Relaxed structures from a DFT study of the reaction CH3* → CH3(g) (desorption of a radical) at a surface In atom on otherwise clean InP(110)

They can include metastable forms and reference structures, such as a clean host or a free molecule. Learned potentials proposed many of the starting structures, and made any amorphous part.

A slab (CH15In30P30, net moment 1 μB), relaxed in r2SCAN+rVV10 with the first 24 atoms held:
76
Lattice="12.4857 0 0 0 11.7716 0 0 0 25" pbc="T T F"
H 0 1.01 6
H 4.162 1.01 6
H 8.324 1.01 6
H 0 6.896 6
H 4.162 6.896 6
H 8.324 6.896 6
H 2.081 3.589 6.261
H 6.243 3.589 6.261
H 10.405 3.589 6.261
H 2.081 9.475 6.261
H 6.243 9.475 6.261
H 10.405 9.475 6.261
In 0 0 7.429
In 4.162 0 7.429
In 8.324 0 7.429
P 2.081 4.414 7.429
P 6.243 4.414 7.429
P 10.405 4.414 7.429
In 0 5.886 7.429
In 4.162 5.886 7.429
In 8.324 5.886 7.429
P 2.081 10.3 7.429
P 6.243 10.3 7.429
P 10.405 10.3 7.429
P 0.003 1.394 9.529
P 4.16 1.385 9.536
P 8.325 1.386 9.536
In 2.084 2.868 9.48
In 6.242 2.855 9.461
In 10.405 2.865 9.481
P 0 7.276 9.535
P 4.16 7.264 9.547
P 8.322 7.288 9.523
In 2.086 8.747 9.477
In 6.229 8.751 9.482
In 10.41 8.754 9.478
P 6.242 4.325 11.544
P 2.079 4.308 11.588
P 10.406 4.309 11.595
In 0.004 5.795 11.591
In 4.15 5.793 11.623
In 8.33 5.795 11.561
P 2.075 10.181 11.593
P 6.234 10.177 11.608
P 10.412 10.202 11.585
In 0.007 11.687 11.581
In 4.154 11.665 11.583
In 8.315 11.664 11.582
In 6.216 2.849 13.64
P 8.333 7.319 13.624
P 0.026 1.418 13.652
P 4.141 1.391 13.667
P 8.315 1.4 13.662
In 10.41 2.855 13.733
P 4.161 7.199 13.731
P 0.01 7.264 13.689
In 2.115 8.731 13.738
In 10.434 8.768 13.73
In 2.105 2.937 13.771
In 6.192 8.728 13.764
In 8.457 5.455 15.288
In 0.007 11.293 15.299
In 4.158 11.265 15.325
In 8.324 11.264 15.305
In 0.006 5.367 15.359
P 6.147 4.52 15.563
In 3.881 5.868 15.947
P 2.047 4.115 16.008
P 10.406 4.111 15.989
P 2.072 10.033 15.956
P 6.247 10.038 15.974
P 10.415 10.043 15.955
H 5.056 7.658 17.645
C 4.139 7.074 17.724
H 3.292 7.752 17.827
H 4.19 6.417 18.592

A slab (H12In30P30), relaxed in r2SCAN+rVV10 with the first 24 atoms held:
72
Lattice="12.4857 0 0 0 11.7716 0 0 0 25" pbc="T T F"
H 0 1.01 6
H 4.162 1.01 6
H 8.324 1.01 6
H 0 6.896 6
H 4.162 6.896 6
H 8.324 6.896 6
H 2.081 3.589 6.261
H 6.243 3.589 6.261
H 10.405 3.589 6.261
H 2.081 9.475 6.261
H 6.243 9.475 6.261
H 10.405 9.475 6.261
In 0 0 7.429
In 4.162 0 7.429
In 8.324 0 7.429
P 2.081 4.414 7.429
P 6.243 4.414 7.429
P 10.405 4.414 7.429
In 0 5.886 7.429
In 4.162 5.886 7.429
In 8.324 5.886 7.429
P 2.081 10.3 7.429
P 6.243 10.3 7.429
P 10.405 10.3 7.429
P 0 1.391 9.532
P 4.162 1.391 9.532
P 8.324 1.391 9.532
In 2.081 2.866 9.479
In 6.243 2.866 9.48
In 10.405 2.866 9.48
P 0 7.277 9.532
P 4.162 7.277 9.532
P 8.324 7.277 9.532
In 2.081 8.752 9.479
In 6.243 8.752 9.48
In 10.405 8.751 9.479
P 2.081 4.304 11.594
P 6.243 4.304 11.594
P 10.405 4.304 11.594
In 0 5.788 11.578
In 4.162 5.788 11.578
In 8.324 5.787 11.578
P 2.081 10.189 11.594
P 6.243 10.19 11.594
P 10.405 10.189 11.594
In 0 11.673 11.578
In 4.162 11.674 11.578
In 8.324 11.674 11.578
P 0 1.39 13.662
P 4.162 1.391 13.662
P 8.324 1.39 13.662
In 2.081 2.865 13.745
In 6.243 2.866 13.745
In 10.404 2.865 13.745
P 0 7.276 13.662
P 4.162 7.276 13.662
P 8.324 7.276 13.662
In 2.081 8.751 13.745
In 6.243 8.752 13.744
In 10.404 8.751 13.745
In 0 5.385 15.322
In 4.163 5.385 15.323
In 8.324 5.385 15.322
In 0 11.271 15.322
In 4.162 11.271 15.322
In 8.324 11.271 15.323
P 2.081 4.142 15.97
P 6.243 4.142 15.97
P 10.405 4.142 15.97
P 2.081 10.028 15.97
P 6.243 10.028 15.97
P 10.405 10.028 15.97
